Relaxed surfaces of Fe3Ir13 (Amm2)

Miller indices refer to the conventional cell with roughly a = 7.7 Å, b = 7.7 Å, c = 7.7 Å. A slab's termination, or an adsorbate's site, needn't be the most stable one. Unless it was free, the lattice is the bulk crystal's, which may come from another functional.

A (111) slab (12 Fe and 52 Ir atoms), relaxed in RPBE with the first 32 atoms held:
64
Lattice="10.8686 0 0 -5.4721 9.4555 0 0 0 21.0296" pbc="T T F"
Ir 2.696 0.004 5.96
Ir 5.462 0.014 5.972
Fe 10.838 0.036 5.976
Fe 4.098 2.343 5.952
Ir 6.786 2.324 5.97
Ir 1.339 2.355 5.968
Ir 9.488 2.377 5.964
Ir -2.709 4.742 5.972
Ir -0.023 4.724 5.951
Ir 5.395 4.731 5.96
Fe 2.668 4.764 5.976
Fe -4.073 7.071 5.952
Ir -1.384 7.052 5.97
Ir 1.318 7.105 5.964
Ir 4.037 7.083 5.968
Ir 2.676 9.452 5.951
Ir 1.36 0.787 8.135
Ir 4.101 0.799 8.133
Fe 6.793 0.775 8.124
Ir 0 3.158 8.149
Ir 2.723 3.16 8.126
Ir 5.434 3.156 8.147
Fe -1.377 5.503 8.124
Ir 4.059 5.515 8.135
Ir 6.799 5.526 8.133
Ir -2.736 7.884 8.147
Ir 2.698 7.886 8.149
Ir 5.421 7.888 8.126
Ir 9.496 0.787 8.173
Ir 8.145 3.137 8.158
Ir 1.325 5.514 8.173
Ir -0.025 7.865 8.158
Ir 5.457 1.596 10.34
Ir -1.314 3.999 10.333
Ir -2.714 6.323 10.34
Ir 1.384 8.727 10.333
Ir 0.005 1.58 10.356
Ir 2.739 1.614 10.385
Fe 8.181 1.624 10.377
Fe 1.375 3.934 10.362
Ir 4.068 3.944 10.364
Ir 6.824 3.93 10.375
Ir 2.703 6.308 10.356
Ir 5.438 6.342 10.385
Fe 0.011 6.351 10.377
Ir -4.103 8.672 10.364
Ir -1.346 8.658 10.375
Fe 4.073 8.662 10.362
Ir -0.003 0.026 12.527
Ir 2.765 0.015 12.535
Ir 5.474 0.007 12.532
Ir 8.197 0.044 12.517
Ir -1.343 2.367 12.521
Ir 1.38 2.421 12.528
Ir 6.825 2.382 12.536
Ir -2.696 4.735 12.532
Ir 5.464 4.743 12.535
Ir 0.027 4.772 12.517
Ir 2.695 4.753 12.527
Ir -1.345 7.11 12.536
Ir 1.356 7.095 12.521
Ir 4.079 7.149 12.528
Fe 4.095 2.381 12.551
Fe -4.075 7.109 12.551

A (111) slab (12 Fe and 52 Ir atoms), relaxed in RPBE with the first 32 atoms held:
64
Lattice="10.8686 0 0 -5.4721 9.4555 0 0 0 21.0296" pbc="T T F"
Ir -0.007 0.024 5.995
Ir 2.764 0.02 5.988
Ir 5.47 0.006 5.987
Ir 8.195 0.042 6.004
Ir -1.347 2.362 5.995
Ir 1.381 2.422 5.996
Fe 4.092 2.381 5.975
Ir 6.823 2.386 5.984
Ir -2.7 4.734 5.987
Ir 5.462 4.748 5.988
Ir 0.025 4.769 6.004
Ir 2.691 4.752 5.995
Fe -4.079 7.109 5.975
Ir -1.347 7.114 5.984
Ir 1.351 7.09 5.995
Ir 4.08 7.149 5.996
Ir 2.736 1.608 8.15
Fe 8.17 1.625 8.137
Ir 4.07 3.947 8.148
Ir 5.434 6.335 8.15
Fe 0 6.353 8.137
Ir -4.101 8.675 8.148
Ir -0.001 1.584 8.159
Ir 5.473 1.591 8.169
Fe 1.377 3.931 8.167
Ir 6.81 3.945 8.159
Ir -1.325 3.98 8.173
Ir -2.697 6.318 8.169
Ir 2.697 6.311 8.159
Ir -1.36 8.672 8.159
Ir 1.373 8.708 8.173
Fe 4.075 8.659 8.167
Ir 9.5 0.779 10.346
Ir 8.133 3.125 10.342
Ir 1.329 5.507 10.346
Ir -0.037 7.852 10.342
Ir 1.35 0.781 10.405
Ir 4.094 0.802 10.384
Fe 6.79 0.772 10.402
Ir 0.002 3.172 10.364
Ir 2.73 3.155 10.384
Ir 5.434 3.155 10.379
Fe -1.38 5.499 10.402
Ir 4.049 5.508 10.405
Ir 6.792 5.53 10.384
Ir -2.736 7.883 10.379
Ir 2.7 7.9 10.364
Ir 5.428 7.883 10.384
Ir 5.458 0.009 12.545
Fe 10.834 0.036 12.55
Ir 6.788 2.323 12.55
Ir 9.487 2.378 12.549
Ir -2.712 4.737 12.545
Fe 2.664 4.764 12.55
Ir -1.382 7.05 12.55
Ir 1.317 7.106 12.549
Ir 2.698 0.004 12.567
Fe 4.097 2.342 12.572
Ir 1.339 2.36 12.552
Ir -0.024 4.724 12.569
Ir 5.396 4.732 12.567
Fe -4.073 7.07 12.572
Ir 4.037 7.088 12.552
Ir 2.674 9.452 12.569

A (111) slab with H added as an adsorbate (12 Fe, 1 H and 52 Ir atoms, net moment 0.1 μB), relaxed in RPBE with the first 32 atoms held:
65
Lattice="10.8686 0 0 5.3965 9.4555 0 0 0 21.0296" pbc="T T F"
Ir 2.764 0.02 5.988
Ir 5.47 0.006 5.987
Ir 8.195 0.042 6.004
Ir 10.861 0.024 5.995
Ir 1.381 2.422 5.996
Fe 4.092 2.381 5.975
Ir 6.823 2.386 5.984
Ir 9.522 2.362 5.995
Ir 5.462 4.748 5.988
Ir 8.168 4.734 5.987
Ir 10.894 4.769 6.004
Ir 13.559 4.752 5.995
Ir 4.08 7.149 5.996
Fe 6.79 7.109 5.975
Ir 9.522 7.114 5.984
Ir 12.22 7.09 5.995
Ir 2.736 1.608 8.15
Fe 8.17 1.625 8.137
Ir 4.07 3.947 8.148
Ir 5.434 6.335 8.15
Fe 10.869 6.353 8.137
Ir 6.768 8.675 8.148
Ir 5.473 1.591 8.169
Ir 10.868 1.584 8.159
Ir 6.81 3.945 8.159
Fe 12.246 3.931 8.167
Ir 9.543 3.98 8.173
Ir 8.171 6.318 8.169
Ir 13.566 6.311 8.159
Ir 9.508 8.672 8.159
Ir 12.241 8.708 8.173
Fe 14.944 8.659 8.167
Ir 8.13 3.122 10.337
Ir 12.194 5.506 10.34
Ir 10.828 7.852 10.338
Ir 1.351 0.781 10.41
Ir 4.084 0.798 10.381
Fe 6.782 0.772 10.401
Ir 9.5 0.777 10.352
Ir 2.728 3.154 10.384
Ir 5.43 3.152 10.38
Ir 10.867 3.168 10.363
Ir 4.045 5.508 10.404
Ir 6.791 5.532 10.387
Fe 9.482 5.499 10.398
Ir 5.425 7.885 10.387
Ir 8.13 7.887 10.38
Ir 13.567 7.898 10.361
Ir 5.452 -0.001 12.539
Ir 6.783 2.319 12.547
Ir 9.481 2.375 12.549
Ir 12.203 2.389 12.548
Ir 8.15 4.732 12.542
Fe 13.527 4.762 12.547
Ir 9.498 7.038 12.544
Ir 12.182 7.104 12.548
Ir 14.887 7.075 12.55
Fe 10.815 0.044 12.562
Fe 4.084 2.335 12.568
Ir 5.392 4.734 12.565
Ir 10.837 4.721 12.564
Fe 6.786 7.041 12.588
Ir 8.082 9.438 12.604
Ir 13.538 9.449 12.567
H 6.894 8.792 13.65

A (111) slab with H added as an adsorbate (12 Fe, 1 H and 52 Ir atoms), relaxed in RPBE with the first 32 atoms held:
65
Lattice="10.8686 0 0 5.3965 9.4555 0 0 0 21.0296" pbc="T T F"
Ir 2.764 0.02 5.988
Ir 5.47 0.006 5.987
Ir 8.195 0.042 6.004
Ir 10.861 0.024 5.995
Ir 1.381 2.422 5.996
Fe 4.092 2.381 5.975
Ir 6.823 2.386 5.984
Ir 9.522 2.362 5.995
Ir 5.462 4.748 5.988
Ir 8.168 4.734 5.987
Ir 10.894 4.769 6.004
Ir 13.559 4.752 5.995
Ir 4.08 7.149 5.996
Fe 6.79 7.109 5.975
Ir 9.522 7.114 5.984
Ir 12.22 7.09 5.995
Ir 2.736 1.608 8.15
Fe 8.17 1.625 8.137
Ir 4.07 3.947 8.148
Ir 5.434 6.335 8.15
Fe 10.869 6.353 8.137
Ir 6.768 8.675 8.148
Ir 5.473 1.591 8.169
Ir 10.868 1.584 8.159
Ir 6.81 3.945 8.159
Fe 12.246 3.931 8.167
Ir 9.543 3.98 8.173
Ir 8.171 6.318 8.169
Ir 13.566 6.311 8.159
Ir 9.508 8.672 8.159
Ir 12.241 8.708 8.173
Fe 14.944 8.659 8.167
Ir 9.494 0.779 10.341
Ir 8.132 3.126 10.336
Ir 12.195 5.508 10.343
Ir 10.828 7.854 10.342
Ir 1.347 0.782 10.399
Ir 4.092 0.803 10.384
Fe 6.784 0.771 10.401
Ir 2.728 3.158 10.382
Ir 5.434 3.157 10.378
Ir 10.868 3.171 10.361
Ir 4.046 5.51 10.406
Ir 6.793 5.534 10.387
Fe 9.485 5.505 10.399
Ir 5.429 7.885 10.388
Ir 8.136 7.89 10.381
Ir 13.566 7.898 10.363
Ir 5.477 0.018 12.537
Fe 10.828 0.041 12.548
Ir 6.79 2.323 12.548
Ir 9.492 2.375 12.548
Ir 12.209 2.362 12.546
Ir 8.153 4.715 12.538
Fe 13.529 4.764 12.545
Ir 12.184 7.106 12.55
Ir 2.677 0.029 12.598
Fe 4.097 2.34 12.568
Ir 5.394 4.733 12.564
Ir 10.833 4.73 12.557
Ir 9.494 7.035 12.608
Fe 6.766 7.051 12.57
Ir 14.899 7.084 12.552
Ir 13.547 9.452 12.566
H 8.343 8.01 13.625

A (111) slab with H added as an adsorbate (12 Fe, 1 H and 52 Ir atoms, net moment 0.1 μB), relaxed in RPBE with the first 32 atoms held:
65
Lattice="10.8686 0 0 5.3965 9.4555 0 0 0 21.0296" pbc="T T F"
Ir 2.764 0.02 5.988
Ir 5.47 0.006 5.987
Ir 8.195 0.042 6.004
Ir 10.861 0.024 5.995
Ir 1.381 2.422 5.996
Fe 4.092 2.381 5.975
Ir 6.823 2.386 5.984
Ir 9.522 2.362 5.995
Ir 5.462 4.748 5.988
Ir 8.168 4.734 5.987
Ir 10.894 4.769 6.004
Ir 13.559 4.752 5.995
Ir 4.08 7.149 5.996
Fe 6.79 7.109 5.975
Ir 9.522 7.114 5.984
Ir 12.22 7.09 5.995
Ir 2.736 1.608 8.15
Fe 8.17 1.625 8.137
Ir 4.07 3.947 8.148
Ir 5.434 6.335 8.15
Fe 10.869 6.353 8.137
Ir 6.768 8.675 8.148
Ir 5.473 1.591 8.169
Ir 10.868 1.584 8.159
Ir 6.81 3.945 8.159
Fe 12.246 3.931 8.167
Ir 9.543 3.98 8.173
Ir 8.171 6.318 8.169
Ir 13.566 6.311 8.159
Ir 9.508 8.672 8.159
Ir 12.241 8.708 8.173
Fe 14.944 8.659 8.167
Ir 9.499 0.779 10.348
Ir 8.134 3.129 10.337
Ir 12.197 5.508 10.341
Ir 10.832 7.854 10.341
Ir 1.346 0.78 10.411
Ir 4.094 0.804 10.38
Fe 6.789 0.773 10.399
Ir 2.73 3.158 10.385
Ir 5.433 3.162 10.378
Ir 10.87 3.171 10.363
Ir 4.048 5.513 10.412
Ir 6.79 5.534 10.388
Fe 9.486 5.502 10.401
Ir 5.422 7.883 10.375
Ir 8.13 7.885 10.384
Ir 13.569 7.899 10.362
Ir 5.461 0.008 12.54
Ir 6.787 2.328 12.548
Ir 9.491 2.38 12.548
Ir 8.162 4.736 12.542
Fe 13.541 4.77 12.548
Ir 9.491 7.05 12.548
Ir 12.196 7.104 12.542
Ir 2.72 0.02 12.563
Ir 8.131 0.014 12.56
Fe 10.852 0.051 12.569
Fe 4.097 2.342 12.569
Ir 12.208 2.362 12.553
Ir 5.393 4.7 12.561
Ir 10.846 4.726 12.566
Fe 6.814 7.072 12.578
Ir 14.907 7.105 12.598
H 5.275 7.74 13.609

A (111) slab with O added as an adsorbate (12 Fe, 52 Ir and 1 O atoms, net moment 0.3 μB), relaxed in RPBE with the first 32 atoms held:
65
Lattice="10.8686 0 0 5.3965 9.4555 0 0 0 21.0296" pbc="T T F"
Ir 2.764 0.02 5.988
Ir 5.47 0.006 5.987
Ir 8.195 0.042 6.004
Ir 10.861 0.024 5.995
Ir 1.381 2.422 5.996
Fe 4.092 2.381 5.975
Ir 6.823 2.386 5.984
Ir 9.522 2.362 5.995
Ir 5.462 4.748 5.988
Ir 8.168 4.734 5.987
Ir 10.894 4.769 6.004
Ir 13.559 4.752 5.995
Ir 4.08 7.149 5.996
Fe 6.79 7.109 5.975
Ir 9.522 7.114 5.984
Ir 12.22 7.09 5.995
Ir 2.736 1.608 8.15
Fe 8.17 1.625 8.137
Ir 4.07 3.947 8.148
Ir 5.434 6.335 8.15
Fe 10.869 6.353 8.137
Ir 6.768 8.675 8.148
Ir 5.473 1.591 8.169
Ir 10.868 1.584 8.159
Ir 6.81 3.945 8.159
Fe 12.246 3.931 8.167
Ir 9.543 3.98 8.173
Ir 8.171 6.318 8.169
Ir 13.566 6.311 8.159
Ir 9.508 8.672 8.159
Ir 12.241 8.708 8.173
Fe 14.944 8.659 8.167
Ir 8.135 3.134 10.336
Ir 12.19 5.509 10.335
Ir 10.829 7.856 10.34
Ir 1.342 0.784 10.414
Ir 4.092 0.804 10.374
Fe 6.788 0.774 10.39
Ir 9.502 0.783 10.362
Ir 2.729 3.163 10.381
Ir 5.432 3.161 10.365
Ir 10.869 3.175 10.362
Ir 4.04 5.522 10.421
Ir 6.789 5.538 10.395
Fe 9.482 5.507 10.403
Ir 5.416 7.887 10.359
Ir 8.126 7.889 10.386
Ir 13.571 7.897 10.372
Ir 5.461 0.005 12.539
Ir 8.108 0.035 12.548
Ir 6.79 2.336 12.547
Ir 9.49 2.393 12.548
Ir 8.163 4.742 12.544
Fe 13.536 4.773 12.546
Ir 9.489 7.054 12.548
Ir 12.195 7.112 12.54
Ir 2.749 0.061 12.553
Fe 10.881 0.05 12.618
Fe 4.099 2.345 12.564
Ir 12.206 2.378 12.551
Ir 5.378 4.658 12.554
Ir 10.841 4.733 12.57
Fe 6.815 7.079 12.631
Ir 14.876 7.081 12.603
O 5.451 7.911 13.727

A (111) slab with O added as an adsorbate (12 Fe, 52 Ir and 1 O atoms, net moment 0.4 μB), relaxed in RPBE with the first 32 atoms held:
65
Lattice="10.8686 0 0 5.3965 9.4555 0 0 0 21.0296" pbc="T T F"
Ir 2.764 0.02 5.988
Ir 5.47 0.006 5.987
Ir 8.195 0.042 6.004
Ir 10.861 0.024 5.995
Ir 1.381 2.422 5.996
Fe 4.092 2.381 5.975
Ir 6.823 2.386 5.984
Ir 9.522 2.362 5.995
Ir 5.462 4.748 5.988
Ir 8.168 4.734 5.987
Ir 10.894 4.769 6.004
Ir 13.559 4.752 5.995
Ir 4.08 7.149 5.996
Fe 6.79 7.109 5.975
Ir 9.522 7.114 5.984
Ir 12.22 7.09 5.995
Ir 2.736 1.608 8.15
Fe 8.17 1.625 8.137
Ir 4.07 3.947 8.148
Ir 5.434 6.335 8.15
Fe 10.869 6.353 8.137
Ir 6.768 8.675 8.148
Ir 5.473 1.591 8.169
Ir 10.868 1.584 8.159
Ir 6.81 3.945 8.159
Fe 12.246 3.931 8.167
Ir 9.543 3.98 8.173
Ir 8.171 6.318 8.169
Ir 13.566 6.311 8.159
Ir 9.508 8.672 8.159
Ir 12.241 8.708 8.173
Fe 14.944 8.659 8.167
Ir 8.128 3.116 10.329
Ir 12.192 5.504 10.337
Ir 10.825 7.846 10.335
Ir 1.354 0.782 10.412
Ir 4.073 0.794 10.389
Fe 6.78 0.77 10.393
Ir 9.513 0.775 10.372
Ir 5.43 3.148 10.375
Ir 2.727 3.153 10.377
Ir 10.865 3.165 10.361
Ir 4.046 5.506 10.396
Ir 6.788 5.534 10.397
Fe 9.477 5.493 10.394
Ir 5.427 7.886 10.39
Ir 8.132 7.882 10.379
Ir 13.566 7.896 10.353
Ir 5.449 0.002 12.539
Ir 6.785 2.319 12.544
Ir 9.478 2.371 12.548
Ir 12.213 2.426 12.543
Ir 8.147 4.723 12.54
Fe 13.528 4.757 12.544
Ir 9.515 7.015 12.53
Ir 12.176 7.113 12.545
Ir 14.858 7.054 12.541
Ir 2.784 0.05 12.628
Fe 10.79 0.033 12.614
Fe 4.088 2.333 12.561
Ir 5.385 4.723 12.562
Ir 10.826 4.713 12.565
Fe 6.756 7.021 12.642
Ir 13.529 9.445 12.561
O 6.674 8.645 13.681
